Relaxed structures from a DFT study of these cases:
- the reaction O-H* + hexyne → O-(hexyne·H)* (hexyne = 3-hexyne) on amorphous HfO2 with 6.7 OH per nm²
- 3-hexyne adsorbed on amorphous HfO2 with 6.7 OH per nm²

They can include metastable forms and reference structures, such as a clean host or a free molecule. Learned potentials proposed many of the starting structures, and made any amorphous part.

A slab (C6H24Hf28O63), relaxed in r2SCAN+rVV10 with the first 49 atoms held:
121
Lattice="11.0452 0 0 -0.3012 10.8186 0 0 0 35" pbc="T T F"
H 3.936 6.808 6
O 4.146 7.474 6.655
H 0.503 1.544 7.021
H 2.618 3.776 7.006
O 1.034 0.885 7.479
O 1.971 3.436 7.627
H 6.892 8.544 7.691
O 1.544 9.102 7.87
O 9.528 8.735 8.066
Hf 3.057 7.979 8.209
H 4.377 10.627 8.22
O 2.018 6.307 8.3
O 4.565 9.685 8.312
O 6.901 8.256 8.61
Hf -0.088 9.996 8.558
O 10.165 4.413 8.75
Hf 2.333 1.742 8.914
O 4.261 1.958 8.916
Hf 1.026 4.792 8.981
H 6.879 6.044 8.958
O 9.872 0.572 9.287
O 6.962 5.309 9.578
O 7.57 2.533 9.751
Hf 8.725 8.243 9.782
O 1.72 0.124 9.932
Hf 5.617 9.168 10.042
O 1.548 3.061 10.13
Hf 8.717 4.309 10.109
O 3.958 7.954 10.117
Hf 5.618 2.347 10.356
O 9.403 6.454 10.39
O 10.53 9.066 10.431
O 5.564 0.263 10.567
Hf 8.797 1.012 10.78
O 7.66 9.826 10.836
O 0.983 5.385 10.872
O 5.046 4.194 10.951
O 6.887 7.56 10.973
O 9.74 2.813 11.216
Hf 6.206 5.764 11.69
O 1.466 8.172 11.661
Hf 0.732 10.249 11.7
Hf -0.152 6.857 11.828
Hf 0.517 3.438 11.92
O 7.726 4.499 11.956
O 4.279 2.08 12.061
O 6.846 1.814 12.203
Hf 3.387 7.977 12.179
O 5.192 9.052 12.168
O 9.966 0.163 12.252
O 0.986 1.479 12.341
O 4.173 6.113 12.329
O 2.801 10.174 12.548
Hf 5.16 0.301 12.635
O 10.294 5.038 12.59
Hf 4.025 4.003 12.77
O 9.399 8.09 12.786
Hf 7.374 8.702 12.755
O 2.087 3.876 13.164
O 6.727 6.885 13.471
O 6.686 10.464 13.518
Hf 7.481 3.126 13.603
O 5.773 4.242 13.609
O 0.456 9.9 13.723
O 0.39 6.869 13.914
Hf 10.785 1.063 13.984
O 8.856 1.723 14.245
O -0.074 3.155 14.218
O 3.016 8.11 14.244
O 4.421 0.171 14.524
Hf 10.223 5.148 14.573
Hf 10.151 8.583 14.736
O 8.279 4.699 14.794
O 7.935 8.754 14.844
Hf 2.25 10.081 14.751
H 5.802 4.847 14.938
O 3.2 5.208 15.02
O 1.562 1.221 15.078
O 6.571 1.887 15.122
Hf 7.923 0.145 15.173
Hf 1.853 3.32 15.163
O 3.898 2.866 15.291
Hf 7.417 6.69 15.38
Hf 1.925 6.802 15.378
O 9.63 10.5 15.352
O 9.458 6.833 15.613
O 0.743 5.051 15.816
O 5.888 5.28 15.86
O 0.986 8.619 15.861
Hf 4.924 1.324 16.086
O 3.116 10.668 16.702
O 6.21 10.688 16.699
H 7.845 3.437 16.824
Hf 4.172 4.668 16.801
O 6.635 7.627 16.967
H 6.111 9.76 16.985
O 2.329 3.587 17.248
O 2.954 6.454 17.176
H 0.137 10.811 17.18
H 6.046 7.123 17.548
H 2.53 10.72 17.462
O 4.966 2.776 17.636
H 1.64 4.15 17.621
H 9.746 4.932 17.626
C 9.25 2.224 17.81
C 8.292 3.318 17.814
C 10.067 1.338 17.915
H 3.154 6.913 17.995
C 0.003 0.289 18.138
H 8.162 5.448 18.219
C 8.906 4.647 18.263
H 7.466 3.051 18.483
O 4.907 5.505 18.498
H 10.236 10.217 18.52
H 5.122 2.743 18.581
H 1.68 1.552 18.698
H 5.662 5.15 18.971
C 1.109 0.717 19.109
H 9.276 4.582 19.288
H 1.481 10.695 19.305
H 0.693 1.03 20.068

A slab (C6H24Hf28O63), relaxed in r2SCAN+rVV10 with the first 49 atoms held:
121
Lattice="11.0452 0 0 -0.3012 10.8186 0 0 0 35" pbc="T T F"
H 3.936 6.808 6
O 4.146 7.474 6.655
H 0.503 1.544 7.021
H 2.618 3.776 7.006
O 1.034 0.885 7.479
O 1.971 3.436 7.627
H 6.892 8.544 7.691
O 1.544 9.102 7.87
O 9.528 8.735 8.066
Hf 3.057 7.979 8.209
H 4.377 10.627 8.22
O 2.018 6.307 8.3
O 4.565 9.685 8.312
O 6.901 8.256 8.61
Hf -0.088 9.996 8.558
O 10.165 4.413 8.75
Hf 2.333 1.742 8.914
O 4.261 1.958 8.916
Hf 1.026 4.792 8.981
H 6.879 6.044 8.958
O 9.872 0.572 9.287
O 6.962 5.309 9.578
O 7.57 2.533 9.751
Hf 8.725 8.243 9.782
O 1.72 0.124 9.932
Hf 5.617 9.168 10.042
O 1.548 3.061 10.13
Hf 8.717 4.309 10.109
O 3.958 7.954 10.117
Hf 5.618 2.347 10.356
O 9.403 6.454 10.39
O 10.53 9.066 10.431
O 5.564 0.263 10.567
Hf 8.797 1.012 10.78
O 7.66 9.826 10.836
O 0.983 5.385 10.872
O 5.046 4.194 10.951
O 6.887 7.56 10.973
O 9.74 2.813 11.216
Hf 6.206 5.764 11.69
O 1.466 8.172 11.661
Hf 0.732 10.249 11.7
Hf -0.152 6.857 11.828
Hf 0.517 3.438 11.92
O 7.726 4.499 11.956
O 4.279 2.08 12.061
O 6.846 1.814 12.203
Hf 3.387 7.977 12.179
O 5.192 9.052 12.168
O 9.968 0.174 12.258
O 0.998 1.49 12.349
O 4.179 6.124 12.347
Hf 5.164 0.301 12.631
O 10.289 5.046 12.597
O 2.788 10.188 12.557
Hf 7.384 8.698 12.746
Hf 4.04 3.958 12.82
O 9.409 8.101 12.795
O 2.073 3.991 13.153
O 6.751 6.897 13.476
O 6.702 10.467 13.485
Hf 7.491 3.151 13.588
O 5.811 4.31 13.603
O 0.447 9.912 13.731
O 0.385 6.881 13.925
Hf 10.78 1.07 13.988
O -0.064 3.16 14.198
O 3.001 8.119 14.248
O 8.856 1.741 14.269
O 4.471 0.085 14.531
Hf 10.238 5.154 14.58
Hf 10.149 8.61 14.75
Hf 2.256 10.088 14.749
O 8.298 4.706 14.816
O 7.945 8.774 14.845
O 3.875 2.812 14.881
H 5.8 4.899 14.931
O 6.544 1.907 15.049
Hf 7.894 0.156 15.144
O 1.547 1.231 15.081
Hf 1.865 3.328 15.112
O 3.23 5.257 15.103
Hf 7.442 6.716 15.389
Hf 1.907 6.824 15.38
O 9.617 10.534 15.392
O 9.483 6.845 15.636
O 0.774 5.031 15.812
O 5.889 5.347 15.855
O 0.985 8.647 15.872
Hf 4.852 1.444 15.971
O 6.508 0.011 16.704
O 3.099 10.788 16.693
Hf 4.196 4.857 16.867
O 6.711 7.645 16.997
H 6.069 9.932 17.049
O 2.61 3.413 17.142
H 0.544 0.38 17.173
O 2.893 6.556 17.221
H 8.12 4.175 17.269
H 2.764 0.113 17.399
O 5.207 3.002 17.431
H 6.151 3.138 17.578
H 6.121 7.169 17.603
H 10.381 5.187 17.746
H 1.898 3.508 17.789
H 3.04 7.06 18.024
H 9.044 10.578 18.15
C 0.277 0.654 18.197
C 10.872 2.037 18.223
C 10.459 3.172 18.307
C 8.382 4.541 18.265
H 8.013 5.565 18.365
C 9.903 4.508 18.46
O 4.916 5.747 18.53
H 10.333 9.468 18.62
C 9.968 10.492 18.722
H 1.184 0.571 18.811
H 7.887 3.917 19.014
H 5.558 5.292 19.081
H 10.153 4.886 19.457
H 9.737 10.684 19.77

A slab (C6H24Hf28O63), relaxed in r2SCAN+rVV10 with the first 49 atoms held:
121
Lattice="11.0452 0 0 -0.3012 10.8186 0 0 0 35" pbc="T T F"
H 3.936 6.808 6
O 4.146 7.474 6.655
H 0.503 1.544 7.021
H 2.618 3.776 7.006
O 1.034 0.885 7.479
O 1.971 3.436 7.627
H 6.892 8.544 7.691
O 1.544 9.102 7.87
O 9.528 8.735 8.066
Hf 3.057 7.979 8.209
H 4.377 10.627 8.22
O 2.018 6.307 8.3
O 4.565 9.685 8.312
O 6.901 8.256 8.61
Hf -0.088 9.996 8.558
O 10.165 4.413 8.75
Hf 2.333 1.742 8.914
O 4.261 1.958 8.916
Hf 1.026 4.792 8.981
H 6.879 6.044 8.958
O 9.872 0.572 9.287
O 6.962 5.309 9.578
O 7.57 2.533 9.751
Hf 8.725 8.243 9.782
O 1.72 0.124 9.932
Hf 5.617 9.168 10.042
O 1.548 3.061 10.13
Hf 8.717 4.309 10.109
O 3.958 7.954 10.117
Hf 5.618 2.347 10.356
O 9.403 6.454 10.39
O 10.53 9.066 10.431
O 5.564 0.263 10.567
Hf 8.797 1.012 10.78
O 7.66 9.826 10.836
O 0.983 5.385 10.872
O 5.046 4.194 10.951
O 6.887 7.56 10.973
O 9.74 2.813 11.216
Hf 6.206 5.764 11.69
O 1.466 8.172 11.661
Hf 0.732 10.249 11.7
Hf -0.152 6.857 11.828
Hf 0.517 3.438 11.92
O 7.726 4.499 11.956
O 4.279 2.08 12.061
O 6.846 1.814 12.203
Hf 3.387 7.977 12.179
O 5.192 9.052 12.168
O 9.959 0.166 12.253
O 0.982 1.479 12.34
O 4.173 6.111 12.331
O 2.798 10.166 12.538
Hf 5.165 0.3 12.637
O 10.296 5.038 12.587
Hf 4.023 4.002 12.766
O 9.396 8.086 12.794
Hf 7.372 8.71 12.761
O 2.085 3.875 13.166
O 6.721 6.89 13.468
O 6.686 10.466 13.536
Hf 7.478 3.118 13.607
O 5.77 4.231 13.612
O 0.453 9.894 13.719
O 0.391 6.864 13.916
Hf 10.778 1.061 13.983
O -0.081 3.157 14.226
O 3.013 8.111 14.247
O 8.851 1.725 14.274
O 4.386 0.196 14.507
Hf 10.227 5.151 14.57
Hf 10.153 8.58 14.741
Hf 2.237 10.083 14.747
O 8.276 4.712 14.774
H 5.802 4.841 14.93
O 7.931 8.746 14.86
O 3.202 5.208 15.021
O 1.553 1.226 15.073
O 6.566 1.876 15.139
Hf 7.919 0.143 15.215
Hf 1.855 3.319 15.164
O 3.891 2.866 15.303
O 9.638 10.492 15.337
Hf 7.42 6.683 15.369
Hf 1.926 6.801 15.381
O 9.458 6.825 15.631
O 0.74 5.046 15.825
O 5.892 5.278 15.852
O 0.978 8.612 15.864
Hf 4.91 1.309 16.088
O 6.073 10.574 16.604
O 3.08 10.667 16.7
Hf 4.181 4.664 16.798
H 5.946 9.637 16.837
H 7.766 3.353 16.858
H 9.494 3.556 17.038
O 6.652 7.592 16.99
O 2.957 6.451 17.179
O 2.339 3.588 17.252
H 2.456 10.733 17.428
C 8.601 3.152 17.533
O 5.027 2.789 17.617
H 1.669 4.174 17.623
H 6.061 7.073 17.558
H 8.273 9.303 17.59
C 8.767 1.718 17.698
C 8.938 0.539 17.915
H 3.17 6.917 17.991
H 9.899 9.712 18.109
C 8.843 9.958 18.261
H 5.368 2.78 18.512
O 4.931 5.52 18.485
H 8.251 4.951 18.68
C 8.389 3.883 18.861
H 5.686 5.165 18.958
H 7.509 3.497 19.38
H 9.244 3.753 19.526
C 8.408 9.644 19.695
H 7.345 9.853 19.822
H 8.577 8.588 19.908
H 8.966 10.242 20.416

A slab (C6H24Hf28O63), relaxed in r2SCAN+rVV10 with the first 49 atoms held:
121
Lattice="11.0452 0 0 -0.3012 10.8186 0 0 0 35" pbc="T T F"
H 3.936 6.808 6
O 4.146 7.474 6.655
H 0.503 1.544 7.021
H 2.618 3.776 7.006
O 1.034 0.885 7.479
O 1.971 3.436 7.627
H 6.892 8.544 7.691
O 1.544 9.102 7.87
O 9.528 8.735 8.066
Hf 3.057 7.979 8.209
H 4.377 10.627 8.22
O 2.018 6.307 8.3
O 4.565 9.685 8.312
O 6.901 8.256 8.61
Hf -0.088 9.996 8.558
O 10.165 4.413 8.75
Hf 2.333 1.742 8.914
O 4.261 1.958 8.916
Hf 1.026 4.792 8.981
H 6.879 6.044 8.958
O 9.872 0.572 9.287
O 6.962 5.309 9.578
O 7.57 2.533 9.751
Hf 8.725 8.243 9.782
O 1.72 0.124 9.932
Hf 5.617 9.168 10.042
O 1.548 3.061 10.13
Hf 8.717 4.309 10.109
O 3.958 7.954 10.117
Hf 5.618 2.347 10.356
O 9.403 6.454 10.39
O 10.53 9.066 10.431
O 5.564 0.263 10.567
Hf 8.797 1.012 10.78
O 7.66 9.826 10.836
O 0.983 5.385 10.872
O 5.046 4.194 10.951
O 6.887 7.56 10.973
O 9.74 2.813 11.216
Hf 6.206 5.764 11.69
O 1.466 8.172 11.661
Hf 0.732 10.249 11.7
Hf -0.152 6.857 11.828
Hf 0.517 3.438 11.92
O 7.726 4.499 11.956
O 4.279 2.08 12.061
O 6.846 1.814 12.203
Hf 3.387 7.977 12.179
O 5.192 9.052 12.168
O 9.954 0.167 12.257
O 0.979 1.478 12.341
O 4.174 6.111 12.331
O 2.795 10.167 12.536
Hf 5.165 0.3 12.638
O 10.296 5.038 12.588
Hf 4.026 4.002 12.772
O 9.396 8.087 12.793
Hf 7.371 8.712 12.761
O 2.085 3.876 13.164
O 6.723 6.891 13.469
O 6.686 10.467 13.54
Hf 7.478 3.115 13.608
O 5.775 4.234 13.612
O 0.448 9.896 13.719
O 0.39 6.868 13.913
Hf 10.773 1.06 13.986
O -0.083 3.156 14.226
O 3.021 8.113 14.243
O 8.849 1.723 14.281
O 4.38 0.2 14.504
Hf 10.232 5.153 14.57
Hf 10.151 8.58 14.738
Hf 2.236 10.082 14.744
O 8.282 4.707 14.776
H 5.811 4.835 14.935
O 7.935 8.747 14.859
O 3.213 5.211 15.011
O 1.551 1.226 15.073
O 6.565 1.878 15.144
Hf 7.916 0.14 15.224
Hf 1.857 3.315 15.158
O 3.894 2.866 15.288
Hf 7.417 6.683 15.369
Hf 1.933 6.801 15.373
O 9.638 10.493 15.353
O 9.458 6.826 15.632
O 0.754 5.052 15.808
O 5.9 5.271 15.858
O 0.987 8.611 15.854
Hf 4.91 1.306 16.087
H 8.429 3.413 16.566
O 6.057 10.554 16.585
O 3.074 10.668 16.698
Hf 4.18 4.661 16.79
H 5.943 9.615 16.82
O 6.626 7.606 16.967
O 2.336 3.591 17.246
O 2.957 6.448 17.172
H 2.453 10.727 17.429
H 6.045 7.087 17.545
O 4.992 2.774 17.628
C 8.496 3.146 17.623
H 1.673 4.19 17.611
H 8.415 9.274 17.621
H -0.181 9.925 17.722
C 8.643 1.708 17.761
H 10.604 3.575 17.857
C 8.831 0.534 17.99
H 3.165 6.907 17.989
H 7.538 3.459 18.051
H 9.557 4.976 18.121
C 9.654 3.9 18.284
C 8.797 9.975 18.374
O 4.906 5.508 18.491
H 5.148 2.732 18.572
C 10.287 9.726 18.625
H 10.45 8.685 18.909
H 5.65 5.15 18.979
H 8.216 9.752 19.276
H 9.689 3.705 19.357
H 10.653 10.37 19.426

A slab (C6H24Hf28O63), relaxed in r2SCAN+rVV10 with the first 49 atoms held:
121
Lattice="11.0452 0 0 -0.3012 10.8186 0 0 0 35" pbc="T T F"
H 3.936 6.808 6
O 4.146 7.474 6.655
H 0.503 1.544 7.021
H 2.618 3.776 7.006
O 1.034 0.885 7.479
O 1.971 3.436 7.627
H 6.892 8.544 7.691
O 1.544 9.102 7.87
O 9.528 8.735 8.066
Hf 3.057 7.979 8.209
H 4.377 10.627 8.22
O 2.018 6.307 8.3
O 4.565 9.685 8.312
O 6.901 8.256 8.61
Hf -0.088 9.996 8.558
O 10.165 4.413 8.75
Hf 2.333 1.742 8.914
O 4.261 1.958 8.916
Hf 1.026 4.792 8.981
H 6.879 6.044 8.958
O 9.872 0.572 9.287
O 6.962 5.309 9.578
O 7.57 2.533 9.751
Hf 8.725 8.243 9.782
O 1.72 0.124 9.932
Hf 5.617 9.168 10.042
O 1.548 3.061 10.13
Hf 8.717 4.309 10.109
O 3.958 7.954 10.117
Hf 5.618 2.347 10.356
O 9.403 6.454 10.39
O 10.53 9.066 10.431
O 5.564 0.263 10.567
Hf 8.797 1.012 10.78
O 7.66 9.826 10.836
O 0.983 5.385 10.872
O 5.046 4.194 10.951
O 6.887 7.56 10.973
O 9.74 2.813 11.216
Hf 6.206 5.764 11.69
O 1.466 8.172 11.661
Hf 0.732 10.249 11.7
Hf -0.152 6.857 11.828
Hf 0.517 3.438 11.92
O 7.726 4.499 11.956
O 4.279 2.08 12.061
O 6.846 1.814 12.203
Hf 3.387 7.977 12.179
O 5.192 9.052 12.168
O 9.961 0.165 12.261
O 0.983 1.481 12.34
O 4.178 6.116 12.333
O 2.797 10.179 12.547
Hf 5.151 0.299 12.632
O 10.297 5.04 12.596
Hf 7.381 8.696 12.75
Hf 4.028 4 12.771
O 9.406 8.099 12.781
O 2.088 3.888 13.16
O 6.751 6.876 13.479
O 6.685 10.462 13.488
Hf 7.487 3.129 13.6
O 5.779 4.246 13.603
O 0.452 9.911 13.728
O 0.391 6.879 13.915
Hf 10.789 1.066 13.989
O -0.072 3.157 14.224
O 3.016 8.116 14.242
O 8.858 1.724 14.253
O 4.432 0.151 14.531
Hf 10.221 5.161 14.581
Hf 10.151 8.603 14.738
O 8.286 4.687 14.801
O 7.948 8.773 14.831
Hf 2.247 10.085 14.761
H 5.802 4.843 14.923
O 3.208 5.219 15.022
Hf 7.911 0.132 15.139
O 1.569 1.23 15.075
O 6.567 1.883 15.105
Hf 1.862 3.328 15.157
O 3.9 2.863 15.263
Hf 7.408 6.68 15.395
Hf 1.926 6.808 15.372
O 9.63 10.525 15.397
O 9.454 6.853 15.598
O 0.747 5.057 15.812
O 5.889 5.274 15.848
O 0.991 8.627 15.86
Hf 4.92 1.335 16.077
H 9.985 2.929 16.687
O 3.11 10.687 16.708
O 6.237 10.702 16.701
Hf 4.177 4.693 16.808
O 6.499 7.736 16.845
H 6.122 9.758 16.941
H 7.544 3.229 16.961
O 2.338 3.596 17.241
O 2.919 6.45 17.195
H 2.501 10.76 17.448
H 9.336 1.508 17.509
H 5.94 7.228 17.454
C 9.507 2.584 17.605
O 4.983 2.802 17.612
H 1.658 4.178 17.601
C 8.189 3.329 17.839
H 3.143 6.946 17.986
H 0.006 7.048 17.998
C 8.389 4.739 18.133
H 8.695 7.947 18.084
H 10.201 2.738 18.432
O 4.981 5.559 18.447
C 8.631 5.887 18.425
H 5.306 2.833 18.513
H 7.659 2.858 18.675
H 5.878 5.352 18.73
C 9.057 7.221 18.818
C 10.581 7.306 18.946
H -0.16 8.32 19.212
H -0.099 6.618 19.711
H 8.579 7.489 19.766

A slab (C6H24Hf28O63), relaxed in r2SCAN+rVV10 with the first 49 atoms held:
121
Lattice="11.0452 0 0 -0.3012 10.8186 0 0 0 35" pbc="T T F"
H 3.936 6.808 6
O 4.146 7.474 6.655
H 0.503 1.544 7.021
H 2.618 3.776 7.006
O 1.034 0.885 7.479
O 1.971 3.436 7.627
H 6.892 8.544 7.691
O 1.544 9.102 7.87
O 9.528 8.735 8.066
Hf 3.057 7.979 8.209
H 4.377 10.627 8.22
O 2.018 6.307 8.3
O 4.565 9.685 8.312
O 6.901 8.256 8.61
Hf -0.088 9.996 8.558
O 10.165 4.413 8.75
Hf 2.333 1.742 8.914
O 4.261 1.958 8.916
Hf 1.026 4.792 8.981
H 6.879 6.044 8.958
O 9.872 0.572 9.287
O 6.962 5.309 9.578
O 7.57 2.533 9.751
Hf 8.725 8.243 9.782
O 1.72 0.124 9.932
Hf 5.617 9.168 10.042
O 1.548 3.061 10.13
Hf 8.717 4.309 10.109
O 3.958 7.954 10.117
Hf 5.618 2.347 10.356
O 9.403 6.454 10.39
O 10.53 9.066 10.431
O 5.564 0.263 10.567
Hf 8.797 1.012 10.78
O 7.66 9.826 10.836
O 0.983 5.385 10.872
O 5.046 4.194 10.951
O 6.887 7.56 10.973
O 9.74 2.813 11.216
Hf 6.206 5.764 11.69
O 1.466 8.172 11.661
Hf 0.732 10.249 11.7
Hf -0.152 6.857 11.828
Hf 0.517 3.438 11.92
O 7.726 4.499 11.956
O 4.279 2.08 12.061
O 6.846 1.814 12.203
Hf 3.387 7.977 12.179
O 5.192 9.052 12.168
O 9.951 0.153 12.256
O 0.976 1.469 12.321
O 4.178 6.124 12.344
O 2.806 10.186 12.533
Hf 5.173 0.319 12.618
O 10.318 5.057 12.622
O 9.388 8.084 12.737
Hf 7.363 8.708 12.727
Hf 4.057 4.014 12.786
O 2.114 3.833 13.15
O 6.744 6.865 13.451
O 6.693 10.473 13.463
Hf 7.452 3.149 13.608
O 5.772 4.253 13.658
O 0.447 9.88 13.707
Hf 10.782 1.065 13.973
O 0.368 6.918 14.013
O 8.861 1.741 14.22
O -0.058 3.144 14.206
O 2.922 8.132 14.273
O 4.456 0.176 14.503
Hf 10.25 5.17 14.607
Hf 10.078 8.59 14.671
Hf 2.289 10.135 14.688
O 8.302 4.658 14.824
O 7.963 8.777 14.774
O 1.58 1.202 15.045
Hf 7.926 0.147 15.109
O 6.602 1.87 15.144
O 3.24 5.072 15.055
Hf 1.885 3.28 15.152
Hf 7.362 6.651 15.339
O 3.935 2.765 15.403
O 9.623 10.535 15.366
Hf 2.041 6.683 15.507
O 9.375 6.848 15.615
O 0.793 4.974 15.787
O 0.864 8.91 15.904
Hf 4.991 1.22 16.136
H 6.812 4.338 16.198
O 6.264 5.111 16.403
O 6.222 7.824 16.494
O 6.264 10.581 16.647
H 6.145 9.597 16.743
O 3.159 10.582 16.671
Hf 4.275 4.477 16.82
H 5.374 7.444 16.782
O 3.757 6.577 16.873
O 2.382 3.472 17.236
C 0.797 8.545 17.274
C 1.202 7.3 17.518
H 2.614 10.524 17.46
H 9.175 9.227 17.622
H 0.296 10.576 17.642
O 5.214 2.652 17.655
H 1.786 3.982 17.794
H 3.61 6.844 17.789
H 0.005 4.914 18.194
C 0.211 9.613 18.156
H 5.753 2.761 18.439
C 9.788 9.36 18.517
O 4.205 4.97 18.772
H 10.016 6.201 18.765
C 1.092 6.676 18.878
C -0.083 5.691 18.957
H 2.014 6.135 19.128
H 9.687 8.458 19.121
H 0.79 9.676 19.085
H 9.373 10.198 19.081
H 4.086 4.297 19.444
H 0.963 7.434 19.665
H -0.138 5.215 19.939

A slab (H14Hf28O63), relaxed in r2SCAN+rVV10 with the first 49 atoms held:
105
Lattice="11.0452 0 0 -0.3012 10.8186 0 0 0 35" pbc="T T F"
H 3.936 6.808 6
O 4.147 7.473 6.655
H 0.503 1.544 7.021
H 2.618 3.776 7.005
O 1.034 0.885 7.479
O 1.971 3.436 7.627
H 6.892 8.544 7.691
O 1.544 9.102 7.869
O 9.528 8.735 8.066
Hf 3.057 7.979 8.209
H 4.377 10.627 8.22
O 2.018 6.307 8.3
O 4.565 9.685 8.311
O 6.901 8.257 8.61
Hf -0.088 9.996 8.559
O 10.165 4.413 8.75
Hf 2.333 1.742 8.914
O 4.261 1.958 8.916
Hf 1.026 4.792 8.981
H 6.879 6.044 8.958
O 9.872 0.572 9.287
O 6.962 5.309 9.578
O 7.571 2.533 9.751
Hf 8.725 8.243 9.782
O 1.72 0.124 9.932
Hf 5.617 9.168 10.042
O 1.548 3.061 10.13
Hf 8.717 4.309 10.109
O 3.958 7.954 10.117
Hf 5.618 2.347 10.356
O 9.403 6.454 10.389
O 10.53 9.066 10.431
O 5.564 0.263 10.567
Hf 8.797 1.012 10.78
O 7.66 9.826 10.836
O 0.983 5.385 10.872
O 5.046 4.194 10.951
O 6.887 7.56 10.973
O 9.74 2.813 11.216
Hf 6.206 5.764 11.69
O 1.466 8.172 11.661
Hf 0.733 10.249 11.7
Hf -0.152 6.857 11.828
Hf 0.517 3.438 11.92
O 7.726 4.499 11.956
O 4.279 2.079 12.061
O 6.846 1.814 12.203
Hf 3.387 7.977 12.179
O 5.192 9.052 12.168
O 9.968 0.174 12.258
O 0.995 1.488 12.347
O 4.177 6.121 12.339
Hf 5.156 0.297 12.632
O 10.287 5.042 12.592
O 2.791 10.19 12.552
Hf 4.035 3.973 12.804
O 9.408 8.104 12.805
Hf 7.383 8.686 12.75
O 2.075 3.968 13.15
O 6.76 6.881 13.465
O 6.708 10.46 13.479
Hf 7.484 3.146 13.589
O 5.801 4.297 13.593
O 0.448 9.915 13.729
O 0.398 6.869 13.913
Hf 10.788 1.069 13.989
O -0.062 3.159 14.207
O 3.008 8.121 14.247
O 8.86 1.741 14.27
O 4.472 0.074 14.537
Hf 10.245 5.152 14.576
O 8.295 4.713 14.823
Hf 10.16 8.612 14.753
Hf 2.251 10.089 14.76
H 5.725 4.994 14.878
O 7.914 8.75 14.876
O 6.547 1.888 15.037
O 3.879 2.821 14.978
Hf 7.894 0.154 15.135
O 1.555 1.234 15.081
Hf 1.876 3.337 15.124
O 3.219 5.252 15.069
Hf 7.476 6.662 15.383
Hf 1.916 6.81 15.372
O 9.607 10.525 15.388
O 9.505 6.843 15.62
O 0.756 5.033 15.821
O 5.829 5.436 15.795
O 0.985 8.643 15.858
Hf 4.874 1.421 15.988
O 6.52 0.008 16.723
O 3.101 10.772 16.701
Hf 4.202 4.835 16.88
H 6.009 9.958 17.089
O 2.453 3.56 17.194
O 2.853 6.515 17.233
O 6.971 7.358 17.222
H 2.769 0.105 17.409
O 5.055 2.918 17.475
H 1.74 4.066 17.603
H 7.622 7.884 17.692
H 3.014 7.048 18.013
H 5.706 3.036 18.172
H 5.766 6.287 18.306
O 5.088 5.602 18.446

A slab (C6H24Hf28O63), relaxed in r2SCAN+rVV10 with the first 49 atoms held:
121
Lattice="11.0452 0 0 -0.3012 10.8186 0 0 0 35" pbc="T T F"
H 3.936 6.808 6
O 4.146 7.474 6.655
H 0.503 1.544 7.021
H 2.618 3.776 7.005
O 1.034 0.885 7.479
O 1.971 3.436 7.627
H 6.892 8.544 7.691
O 1.544 9.102 7.87
O 9.528 8.735 8.066
Hf 3.057 7.979 8.209
H 4.377 10.627 8.22
O 2.018 6.307 8.3
O 4.565 9.685 8.312
O 6.901 8.256 8.61
Hf -0.088 9.996 8.558
O 10.165 4.413 8.75
Hf 2.333 1.742 8.914
O 4.261 1.958 8.916
Hf 1.026 4.792 8.981
H 6.879 6.044 8.958
O 9.872 0.572 9.287
O 6.962 5.309 9.578
O 7.57 2.533 9.751
Hf 8.725 8.243 9.782
O 1.72 0.124 9.932
Hf 5.617 9.168 10.042
O 1.548 3.061 10.13
Hf 8.717 4.309 10.109
O 3.958 7.954 10.117
Hf 5.618 2.347 10.356
O 9.403 6.454 10.39
O 10.53 9.066 10.431
O 5.564 0.263 10.567
Hf 8.797 1.012 10.78
O 7.66 9.826 10.836
O 0.983 5.385 10.872
O 5.046 4.194 10.951
O 6.887 7.56 10.973
O 9.74 2.813 11.216
Hf 6.206 5.764 11.69
O 1.466 8.172 11.661
Hf 0.732 10.249 11.7
Hf -0.152 6.857 11.828
Hf 0.517 3.438 11.92
O 7.726 4.499 11.956
O 4.279 2.08 12.061
O 6.846 1.814 12.203
Hf 3.387 7.977 12.179
O 5.192 9.052 12.168
O 9.957 0.161 12.264
O 0.978 1.477 12.339
O 4.173 6.114 12.327
O 2.797 10.177 12.549
Hf 5.153 0.3 12.635
O 10.3 5.039 12.602
Hf 7.387 8.701 12.743
Hf 4.022 4.005 12.763
O 9.411 8.091 12.79
O 2.086 3.864 13.157
O 6.743 6.888 13.465
O 6.689 10.46 13.491
Hf 7.483 3.127 13.611
O 5.773 4.246 13.596
O 0.454 9.903 13.73
O 0.396 6.872 13.921
Hf 10.79 1.061 13.991
O -0.074 3.154 14.236
O 3.023 8.108 14.242
O 8.861 1.725 14.257
O 4.431 0.162 14.53
Hf 10.225 5.154 14.588
O 8.279 4.698 14.807
Hf 10.164 8.594 14.753
O 7.951 8.768 14.828
Hf 2.254 10.087 14.76
H 5.782 4.908 14.869
O 3.201 5.191 14.997
Hf 7.916 0.131 15.141
O 1.574 1.223 15.069
O 6.57 1.872 15.103
Hf 1.858 3.324 15.158
O 3.9 2.858 15.293
Hf 7.419 6.708 15.377
Hf 1.939 6.799 15.376
O 9.633 10.521 15.396
O 9.462 6.841 15.622
O 0.757 5.055 15.817
O 5.859 5.344 15.796
O 1.003 8.615 15.865
Hf 4.938 1.324 16.1
O 3.12 10.677 16.709
O 6.246 10.693 16.703
Hf 4.202 4.636 16.762
O 6.61 7.705 16.916
H 6.156 9.759 16.978
O 2.354 3.587 17.241
O 3.004 6.43 17.172
H 9.575 3.539 17.483
H 7.253 4.361 17.529
H 6.067 7.186 17.524
H 2.521 10.731 17.459
O 5.052 2.805 17.595
H 1.68 4.16 17.623
H 9.863 5.204 18.001
H 3.194 6.927 17.971
H 5.754 3.004 18.24
C 9.724 4.181 18.358
O 5.092 5.443 18.437
C 7.259 4.507 18.609
H 10.644 3.861 18.853
C 6.165 5.077 19.164
C 8.524 4.085 19.3
H 8.449 3.05 19.66
H 8.708 4.696 20.187
C 5.99 5.344 20.63
H 3.955 4.598 20.692
H 5.713 6.398 20.747
H 5.168 3.408 21.171
C 4.893 4.464 21.232
H 6.928 5.19 21.162
H 4.722 4.709 22.281
